Relaxed structures from a DFT study of Fe on Ir's site at the 1/2⟨110⟩ 60° dislocation in Ir (Fm-3m)

They can include metastable forms and reference structures, such as a clean host or a free molecule. Learned potentials proposed many of the starting structures, and made any amorphous part.

The defect in the dipole's cell (FeIr629, net moment 3 μB), relaxed in PBEsol with the first 426 atoms held:
630
Lattice="41.2196 0 -0.6772 1.2199 26.5685 0.7014 0 0 8.1259" pbc="T T T"
Ir 24.336 1.26 -0.314
Ir 26.027 3.374 -0.24
Ir 32.51 5.323 -0.163
Ir 27.737 5.492 -0.171
Ir 22.82 5.698 -0.175
Ir 40.429 3.069 -0.131
Ir 37.247 5.254 -0.142
Ir 34.148 7.5 -0.118
Ir 38.822 7.468 -0.115
Ir 29.502 7.641 -0.119
Ir 24.94 7.872 -0.109
Ir 20.484 8.04 -0.073
Ir 35.735 9.694 -0.085
Ir 40.367 9.702 -0.11
Ir 31.114 9.81 -0.072
Ir 26.536 10.019 -0.053
Ir 16.011 7.983 0.024
Ir 21.998 10.23 -0.01
Ir 28.119 12.183 -0.007
Ir 23.564 12.403 0.025
Ir 17.475 10.246 0.074
Ir 19.005 12.484 0.07
Ir 25.146 14.57 0.064
Ir 15.953 14.682 0.139
Ir 20.551 14.695 0.09
Ir 22.118 16.889 0.12
Ir 12.946 10.178 0.213
Ir 14.444 12.432 0.158
Ir 11.351 14.57 0.23
Ir 23.715 19.074 0.159
Ir 11.497 7.925 0.259
Ir 9.859 12.287 0.304
Ir 23.893 25.694 0.313
Ir 8.376 9.992 0.387
Ir 5.27 12.09 0.448
Ir 6.76 14.384 0.36
Ir 2.274 7.549 0.544
Ir 6.922 7.704 0.468
Ir 3.773 9.811 0.503
Ir 2.463 0.949 0.604
Ir 3.997 3.19 0.607
Ir 0.762 5.301 0.563
Ir 5.506 5.436 0.586
Ir 0.671 11.952 0.553
Ir 7.292 1.122 0.678
Ir 8.803 3.365 0.669
Ir 10.305 5.602 0.677
Ir 12.145 1.304 0.775
Ir 17.028 1.386 0.948
Ir 13.699 3.519 0.879
Ir 21.9 1.357 1.022
Ir 18.641 3.585 1.041
Ir 23.597 3.489 1.104
Ir 15.245 5.711 1.092
Ir 34.88 5.274 1.2
Ir 39.614 5.263 1.228
Ir 30.131 5.398 1.186
Ir 25.317 5.599 1.183
Ir 20.22 5.746 1.175
Ir 36.484 7.469 1.239
Ir 41.159 7.496 1.235
Ir 31.819 7.558 1.235
Ir 27.206 7.746 1.238
Ir 18.258 8.008 1.315
Ir 22.705 7.995 1.259
Ir 33.421 9.737 1.276
Ir 38.051 9.682 1.26
Ir 28.818 9.905 1.289
Ir 24.265 10.141 1.319
Ir 19.733 10.259 1.379
Ir 25.842 12.299 1.363
Ir 21.284 12.469 1.398
Ir 22.851 14.649 1.43
Ir 5.482 23.209 1.39
Ir 6.988 25.452 1.382
Ir 13.752 7.978 1.495
Ir 15.216 10.219 1.49
Ir 16.726 12.467 1.462
Ir 13.652 14.636 1.533
Ir 18.251 14.704 1.465
Ir 24.428 16.827 1.468
Ir 15.171 16.891 1.512
Ir 19.802 16.921 1.481
Ir 12.038 19.034 1.535
Ir 16.707 19.131 1.51
Ir 21.382 19.122 1.511
Ir 8.789 21.141 1.481
Ir 13.537 21.285 1.504
Ir 18.272 21.353 1.531
Ir 10.291 23.387 1.456
Ir 15.081 23.522 1.514
Ir 11.82 25.629 1.454
Ir 12.154 12.372 1.579
Ir 9.054 14.484 1.645
Ir 10.546 16.768 1.584
Ir 7.398 18.868 1.626
Ir 23.007 21.306 1.554
Ir 24.653 23.467 1.613
Ir 19.867 23.557 1.579
Ir 16.652 25.742 1.564
Ir 21.483 25.749 1.647
Ir 9.222 7.81 1.74
Ir 10.664 10.097 1.656
Ir 7.565 12.187 1.735
Ir 5.95 16.577 1.71
Ir 6.079 9.893 1.807
Ir 4.466 14.286 1.794
Ir 1.602 3.119 1.934
Ir 3.131 5.362 1.928
Ir 4.603 7.618 1.871
Ir 1.461 9.747 1.895
Ir 2.972 12.011 1.86
Ir 4.875 1.031 1.997
Ir 6.399 3.274 1.99
Ir 7.892 5.521 1.958
Ir 9.719 1.218 2.072
Ir 11.224 3.461 2.081
Ir 14.583 1.353 2.225
Ir 19.468 1.397 2.347
Ir 16.165 3.555 2.34
Ir 12.782 5.647 2.277
Ir 24.336 1.26 2.395
Ir 21.138 3.581 2.435
Ir 26.027 3.374 2.469
Ir 32.51 5.323 2.546
Ir 27.737 5.492 2.538
Ir 17.706 5.741 2.507
Ir 22.82 5.698 2.534
Ir 40.429 3.069 2.577
Ir 37.247 5.254 2.567
Ir 34.148 7.5 2.59
Ir 38.822 7.468 2.594
Ir 29.502 7.641 2.589
Ir 24.94 7.872 2.6
Ir 20.484 8.04 2.636
Ir 35.735 9.694 2.624
Ir 40.367 9.702 2.598
Ir 31.114 9.81 2.636
Ir 16.011 7.983 2.732
Ir 26.536 10.019 2.656
Ir 21.998 10.23 2.698
Ir 28.119 12.183 2.702
Ir 23.564 12.403 2.733
Ir 4.559 25.355 2.693
Ir 17.475 10.246 2.783
Ir 19.005 12.484 2.778
Ir 25.146 14.57 2.772
Ir 15.953 14.682 2.848
Ir 20.551 14.695 2.799
Ir 17.486 16.921 2.847
Ir 22.118 16.889 2.828
Ir 6.395 21.055 2.807
Ir 11.166 21.22 2.848
Ir 7.888 23.301 2.78
Ir 12.688 23.464 2.837
Ir 9.407 25.544 2.772
Ir 12.946 10.178 2.922
Ir 14.444 12.432 2.867
Ir 11.351 14.57 2.938
Ir 12.857 16.839 2.896
Ir 9.711 18.96 2.923
Ir 14.371 19.093 2.871
Ir 19.045 19.142 2.863
Ir 23.715 19.074 2.867
Ir 15.905 21.333 2.87
Ir 20.639 21.343 2.898
Ir 17.475 23.554 2.904
Ir 14.233 25.7 2.857
Ir 11.497 7.925 2.968
Ir 9.859 12.287 3.013
Ir 8.244 16.68 2.993
Ir 22.258 23.529 2.953
Ir 23.893 25.694 3.022
Ir 19.07 25.762 2.969
Ir 8.376 9.992 3.096
Ir 6.76 14.384 3.069
Ir 5.106 18.754 3.079
Ir 6.922 7.704 3.177
Ir 3.773 9.811 3.212
Ir 5.27 12.09 3.156
Ir 2.463 0.949 3.312
Ir 3.997 3.19 3.316
Ir 0.762 5.301 3.272
Ir 5.506 5.436 3.295
Ir 2.274 7.549 3.253
Ir 0.671 11.952 3.262
Ir 7.292 1.122 3.386
Ir 8.803 3.365 3.377
Ir 10.305 5.602 3.386
Ir 12.145 1.304 3.484
Ir 13.699 3.519 3.587
Ir 17.028 1.386 3.657
Ir 21.9 1.357 3.731
Ir 18.641 3.585 3.749
Ir 23.597 3.489 3.813
Ir 15.245 5.711 3.801
Ir 34.88 5.274 3.908
Ir 39.614 5.263 3.937
Ir 30.131 5.398 3.894
Ir 25.317 5.599 3.892
Ir 20.22 5.746 3.883
Ir 36.484 7.469 3.947
Ir 41.159 7.496 3.944
Ir 31.819 7.558 3.943
Ir 27.206 7.746 3.947
Ir 18.258 8.008 4.023
Ir 22.705 7.995 3.968
Ir 33.421 9.737 3.985
Ir 38.051 9.682 3.968
Ir 28.818 9.905 3.998
Ir 24.265 10.141 4.028
Ir 19.733 10.259 4.088
Ir 25.842 12.299 4.071
Ir 21.284 12.469 4.106
Ir 22.851 14.649 4.139
Ir 5.482 23.209 4.098
Ir 6.988 25.452 4.091
Ir 13.752 7.978 4.203
Ir 15.216 10.219 4.199
Ir 16.726 12.467 4.17
Ir 13.652 14.636 4.241
Ir 18.251 14.704 4.174
Ir 24.428 16.827 4.177
Ir 15.171 16.891 4.221
Ir 19.802 16.921 4.19
Ir 12.038 19.034 4.244
Ir 16.707 19.132 4.218
Ir 21.382 19.122 4.219
Ir 8.789 21.141 4.19
Ir 13.537 21.285 4.213
Ir 18.272 21.353 4.239
Ir 10.291 23.387 4.164
Ir 15.081 23.522 4.222
Ir 11.82 25.629 4.163
Ir 12.154 12.372 4.288
Ir 10.546 16.768 4.292
Ir 7.398 18.868 4.335
Ir 23.007 21.306 4.263
Ir 24.653 23.467 4.322
Ir 19.867 23.557 4.287
Ir 16.652 25.742 4.273
Ir 9.222 7.81 4.449
Ir 10.664 10.097 4.365
Ir 7.565 12.187 4.444
Ir 9.054 14.484 4.353
Ir 5.95 16.577 4.419
Ir 21.483 25.749 4.355
Ir 6.079 9.893 4.516
Ir 4.466 14.286 4.503
Ir 1.602 3.119 4.642
Ir 3.131 5.362 4.637
Ir 4.603 7.618 4.579
Ir 1.461 9.747 4.604
Ir 2.972 12.011 4.569
Ir 4.875 1.031 4.705
Ir 6.399 3.274 4.699
Ir 7.892 5.521 4.667
Ir 9.719 1.218 4.78
Ir 11.224 3.461 4.79
Ir 14.583 1.353 4.933
Ir 16.165 3.555 5.048
Ir 12.782 5.647 4.985
Ir 24.336 1.26 5.103
Ir 19.468 1.397 5.056
Ir 21.138 3.581 5.144
Ir 26.027 3.374 5.178
Ir 27.737 5.492 5.246
Ir 17.706 5.741 5.216
Ir 22.82 5.698 5.243
Ir 40.429 3.069 5.286
Ir 32.51 5.323 5.254
Ir 37.247 5.254 5.275
Ir 34.148 7.5 5.299
Ir 38.822 7.468 5.302
Ir 29.502 7.641 5.298
Ir 24.94 7.872 5.308
Ir 20.484 8.04 5.344
Ir 35.735 9.694 5.333
Ir 40.367 9.702 5.307
Ir 31.114 9.81 5.345
Ir 16.011 7.983 5.441
Ir 26.536 10.019 5.365
Ir 21.998 10.23 5.407
Ir 28.119 12.183 5.411
Ir 23.564 12.403 5.442
Ir 4.559 25.355 5.402
Ir 17.475 10.246 5.492
Ir 19.005 12.484 5.487
Ir 25.146 14.57 5.481
Ir 20.551 14.695 5.508
Ir 22.118 16.889 5.537
Ir 6.395 21.055 5.516
Ir 7.888 23.301 5.489
Ir 12.688 23.464 5.546
Ir 9.407 25.544 5.481
Ir 12.946 10.178 5.63
Ir 14.444 12.432 5.576
Ir 11.351 14.57 5.647
Ir 15.953 14.682 5.556
Ir 12.857 16.839 5.605
Ir 17.486 16.921 5.556
Ir 9.711 18.96 5.631
Ir 14.371 19.093 5.58
Ir 19.045 19.142 5.572
Ir 23.715 19.074 5.576
Ir 11.166 21.22 5.557
Ir 15.905 21.333 5.579
Ir 20.639 21.343 5.607
Ir 17.475 23.554 5.613
Ir 14.233 25.7 5.565
Ir 11.497 7.925 5.676
Ir 9.859 12.287 5.722
Ir 8.244 16.68 5.702
Ir 22.258 23.529 5.662
Ir 23.893 25.694 5.73
Ir 19.07 25.762 5.678
Ir 8.376 9.992 5.804
Ir 6.76 14.384 5.778
Ir 5.106 18.754 5.788
Ir 6.922 7.704 5.885
Ir 3.773 9.811 5.921
Ir 5.27 12.09 5.865
Ir 2.463 0.949 6.021
Ir 3.997 3.19 6.024
Ir 0.762 5.301 5.981
Ir 5.506 5.436 6.003
Ir 2.274 7.549 5.961
Ir 0.671 11.952 5.971
Ir 7.292 1.122 6.095
Ir 8.803 3.365 6.086
Ir 10.305 5.602 6.094
Ir 12.145 1.304 6.192
Ir 13.699 3.519 6.296
Ir 17.028 1.386 6.366
Ir 21.9 1.357 6.439
Ir 23.597 3.489 6.521
Ir 18.641 3.585 6.458
Ir 15.245 5.711 6.509
Ir 34.88 5.274 6.617
Ir 39.614 5.263 6.645
Ir 30.131 5.398 6.603
Ir 25.317 5.599 6.6
Ir 20.22 5.746 6.592
Ir 36.484 7.469 6.656
Ir 41.159 7.496 6.652
Ir 31.819 7.558 6.652
Ir 27.206 7.746 6.655
Ir 18.258 8.008 6.732
Ir 22.705 7.995 6.677
Ir 33.421 9.737 6.694
Ir 38.051 9.682 6.677
Ir 28.818 9.905 6.707
Ir 24.265 10.141 6.737
Ir 19.733 10.259 6.796
Ir 25.842 12.299 6.78
Ir 21.284 12.469 6.815
Ir 22.851 14.649 6.848
Ir 5.482 23.209 6.807
Ir 6.988 25.452 6.799
Ir 13.752 7.978 6.912
Ir 15.216 10.219 6.908
Ir 16.726 12.467 6.879
Ir 18.251 14.704 6.882
Ir 24.428 16.827 6.886
Ir 15.171 16.891 6.929
Ir 19.802 16.921 6.899
Ir 16.707 19.132 6.927
Ir 21.382 19.122 6.928
Ir 8.789 21.141 6.899
Ir 13.537 21.285 6.922
Ir 18.272 21.353 6.948
Ir 10.291 23.387 6.873
Ir 15.081 23.522 6.931
Ir 11.82 25.629 6.871
Ir 12.154 12.372 6.997
Ir 13.652 14.636 6.95
Ir 10.546 16.768 7.001
Ir 7.398 18.868 7.043
Ir 12.038 19.034 6.952
Ir 23.007 21.306 6.971
Ir 24.653 23.467 7.03
Ir 19.867 23.557 6.996
Ir 16.652 25.742 6.982
Ir 10.664 10.097 7.074
Ir 9.054 14.484 7.062
Ir 5.95 16.577 7.128
Ir 21.483 25.749 7.064
Ir 9.222 7.81 7.158
Ir 6.079 9.893 7.224
Ir 7.565 12.187 7.153
Ir 4.466 14.286 7.211
Ir 3.131 5.362 7.346
Ir 4.603 7.618 7.288
Ir 1.461 9.747 7.313
Ir 2.972 12.011 7.277
Ir 4.875 1.031 7.414
Ir 1.602 3.119 7.351
Ir 6.399 3.274 7.407
Ir 7.892 5.521 7.376
Ir 9.719 1.218 7.489
Ir 11.224 3.461 7.498
Ir 14.583 1.353 7.642
Ir 12.782 5.647 7.694
Ir 19.468 1.397 7.765
Ir 16.165 3.555 7.757
Ir 21.138 3.581 7.852
Ir 17.706 5.741 7.925
Ir 4.559 25.355 8.11
Ir 6.395 21.055 8.225
Ir 7.888 23.301 8.198
Ir 9.407 25.544 8.19
Ir 12.857 16.839 8.313
Ir 17.486 16.921 8.265
Ir 9.711 18.96 8.34
Ir 14.371 19.093 8.289
Ir 19.045 19.142 8.28
Ir 11.166 21.22 8.266
Ir 15.905 21.333 8.287
Ir 20.639 21.343 8.316
Ir 12.688 23.464 8.254
Ir 17.475 23.554 8.321
Ir 14.233 25.7 8.274
Ir 8.244 16.68 8.411
Ir 22.258 23.529 8.371
Ir 19.07 25.762 8.387
Ir 5.106 18.754 8.497
Ir 34.021 0.867 -0.26
Ir 29.193 1.037 -0.291
Ir 38.844 0.85 -0.19
Ir 35.643 3.056 -0.192
Ir 30.856 3.167 -0.222
Ir 37.291 11.904 -0.064
Ir 38.822 14.136 -0.054
Ir 40.336 16.38 -0.076
Ir 41.802 18.628 -0.057
Ir 32.693 11.984 -0.032
Ir 34.265 14.16 0.002
Ir 29.709 14.351 0.036
Ir 35.82 16.369 0.027
Ir 31.286 16.512 0.08
Ir 26.727 16.74 0.107
Ir 37.297 18.617 0.098
Ir 32.864 18.658 0.141
Ir 28.34 18.902 0.157
Fe 35.23 20.854 0.217
Ir 30.178 21.05 0.211
Ir 25.382 21.24 0.206
Ir 40.243 20.883 0.274
Ir 36.816 22.99 0.338
Ir 31.918 23.149 0.284
Ir 27.056 23.379 0.269
Ir 28.734 25.497 0.338
Ir 3.663 16.477 0.445
Ir 38.476 25.217 0.433
Ir 33.603 25.269 0.368
Ir 2.171 14.211 0.516
Ir 41.783 23.073 0.471
Ir 36.429 0.844 1.123
Ir 31.612 0.937 1.076
Ir 26.767 1.15 1.052
Ir 33.253 3.095 1.145
Ir 28.449 3.264 1.123
Ir 38.034 3.048 1.188
Ir 34.992 11.926 1.308
Ir 39.589 11.916 1.265
Ir 30.401 12.074 1.334
Ir 36.544 14.128 1.332
Ir 41.102 14.161 1.254
Ir 38.077 16.363 1.335
Ir 3.972 20.986 1.34
Ir 2.132 25.279 1.272
Ir 31.986 14.24 1.374
Ir 27.431 14.465 1.405
Ir 33.556 16.405 1.411
Ir 39.544 18.621 1.398
Ir 29.013 16.631 1.451
Ir 35.078 18.599 1.463
Ir 30.618 18.787 1.506
Ir 26.036 19 1.513
Ir 32.623 20.93 1.569
Ir 37.795 20.864 1.592
Ir 27.768 21.152 1.563
Ir 29.474 23.273 1.63
Ir 34.346 23.024 1.656
Ir 39.326 23.041 1.744
Ir 36.027 25.21 1.745
Ir 31.166 25.381 1.705
Ir 26.31 25.604 1.682
Ir 0.051 0.889 1.906
Ir 1.384 16.41 1.885
Ir 2.838 18.653 1.851
Ir 40.914 25.243 1.85
Ir 34.022 0.869 2.449
Ir 29.191 1.039 2.417
Ir 1.491 20.937 2.431
Ir 38.85 0.855 2.52
Ir 35.643 3.056 2.516
Ir 30.858 3.164 2.487
Ir 37.291 11.905 2.645
Ir 40.337 16.381 2.633
Ir 32.692 11.983 2.676
Ir 38.822 14.137 2.654
Ir 34.265 14.157 2.71
Ir 29.709 14.351 2.744
Ir 35.82 16.355 2.733
Ir 41.804 18.625 2.65
Ir 3.05 23.118 2.666
Ir 31.287 16.51 2.789
Ir 26.727 16.739 2.816
Ir 32.86 18.647 2.847
Ir 37.298 18.597 2.801
Ir 28.339 18.9 2.865
Ir 35.265 20.866 2.888
Ir 30.16 21.048 2.924
Ir 25.381 21.24 2.915
Ir 40.266 20.885 2.988
Ir 36.838 23.011 3.041
Ir 31.903 23.15 2.996
Ir 27.056 23.38 2.978
Ir 28.734 25.498 3.046
Ir 38.468 25.213 3.138
Ir 33.596 25.273 3.081
Ir 2.171 14.211 3.224
Ir 3.663 16.477 3.154
Ir 41.792 23.079 3.179
Ir 36.431 0.843 3.83
Ir 31.616 0.927 3.787
Ir 26.766 1.15 3.761
Ir 28.448 3.263 3.831
Ir 38.034 3.048 3.897
Ir 33.252 3.095 3.853
Ir 34.992 11.926 4.016
Ir 39.59 11.917 3.974
Ir 30.401 12.073 4.043
Ir 36.543 14.136 4.042
Ir 41.103 14.161 3.962
Ir 38.08 16.364 4.045
Ir 2.135 25.281 3.981
Ir 31.985 14.239 4.083
Ir 27.431 14.466 4.114
Ir 33.556 16.402 4.12
Ir 39.545 18.622 4.106
Ir 3.969 20.985 4.05
Ir 29.013 16.631 4.159
Ir 35.079 18.58 4.184
Ir 30.616 18.787 4.215
Ir 26.035 19 4.222
Ir 32.638 20.932 4.276
Ir 37.79 20.863 4.295
Ir 27.771 21.152 4.273
Ir 29.469 23.276 4.34
Ir 34.349 23.028 4.373
Ir 31.159 25.382 4.413
Ir 26.31 25.604 4.391
Ir 39.326 23.043 4.453
Ir 36.03 25.211 4.454
Ir 0.051 0.889 4.614
Ir 1.384 16.41 4.594
Ir 2.838 18.652 4.56
Ir 40.913 25.243 4.558
Ir 29.192 1.038 5.127
Ir 1.476 20.936 5.137
Ir 34.022 0.868 5.159
Ir 38.851 0.856 5.228
Ir 35.643 3.055 5.226
Ir 30.857 3.166 5.194
Ir 40.337 16.379 5.342
Ir 37.291 11.906 5.352
Ir 32.693 11.983 5.385
Ir 38.822 14.137 5.363
Ir 34.264 14.157 5.42
Ir 35.821 16.355 5.442
Ir 41.804 18.621 5.359
Ir 3.046 23.117 5.373
Ir 29.709 14.351 5.453
Ir 31.287 16.51 5.499
Ir 26.727 16.74 5.525
Ir 37.297 18.599 5.514
Ir 32.859 18.646 5.556
Ir 28.339 18.9 5.574
Ir 30.16 21.048 5.623
Ir 25.382 21.24 5.623
Ir 35.268 20.869 5.668
Ir 40.263 20.884 5.692
Ir 31.903 23.15 5.7
Ir 27.055 23.38 5.687
Ir 36.837 23.014 5.766
Ir 38.468 25.214 5.848
Ir 33.597 25.269 5.786
Ir 28.734 25.497 5.756
Ir 2.171 14.211 5.933
Ir 3.663 16.476 5.862
Ir 41.789 23.078 5.89
Ir 36.43 0.843 6.539
Ir 31.612 0.937 6.495
Ir 26.767 1.15 6.47
Ir 28.449 3.264 6.54
Ir 38.034 3.048 6.606
Ir 33.253 3.095 6.562
Ir 34.992 11.925 6.726
Ir 39.589 11.916 6.683
Ir 41.102 14.161 6.671
Ir 2.134 25.281 6.69
Ir 30.401 12.073 6.751
Ir 36.544 14.127 6.751
Ir 31.985 14.239 6.792
Ir 27.43 14.466 6.823
Ir 33.555 16.402 6.83
Ir 38.078 16.364 6.754
Ir 39.544 18.624 6.815
Ir 3.972 20.986 6.758
Ir 29.013 16.631 6.868
Ir 35.074 18.582 6.896
Ir 30.619 18.789 6.924
Ir 26.036 19 6.931
Ir 32.614 20.93 6.981
Ir 37.789 20.864 6.999
Ir 27.768 21.152 6.982
Ir 29.473 23.273 7.049
Ir 34.366 23.009 7.095
Ir 31.166 25.38 7.121
Ir 26.31 25.604 7.099
Ir 39.32 23.042 7.163
Ir 36.029 25.208 7.166
Ir 0.051 0.889 7.323
Ir 1.384 16.41 7.303
Ir 2.838 18.653 7.269
Ir 40.914 25.242 7.266
Ir 1.488 20.937 7.846
Ir 3.047 23.117 8.082
